Relaxed crystal structures

BeAu2SiTe4 (I-4), relaxed in r2SCAN+rVV10:
{"group": "I-4", "cell": {"a": 6.105, "c": 11.607}, "sites": [["Au", "2a", 0, 0, 0], ["Au", "2c", 0, 0.5, 0.25], ["Be", "2b", 0, 0, 0.5], ["Si", "2d", 0, 0.5, 0.75], ["Te", "8g", 0.2197, 0.2436, 0.6207]]}
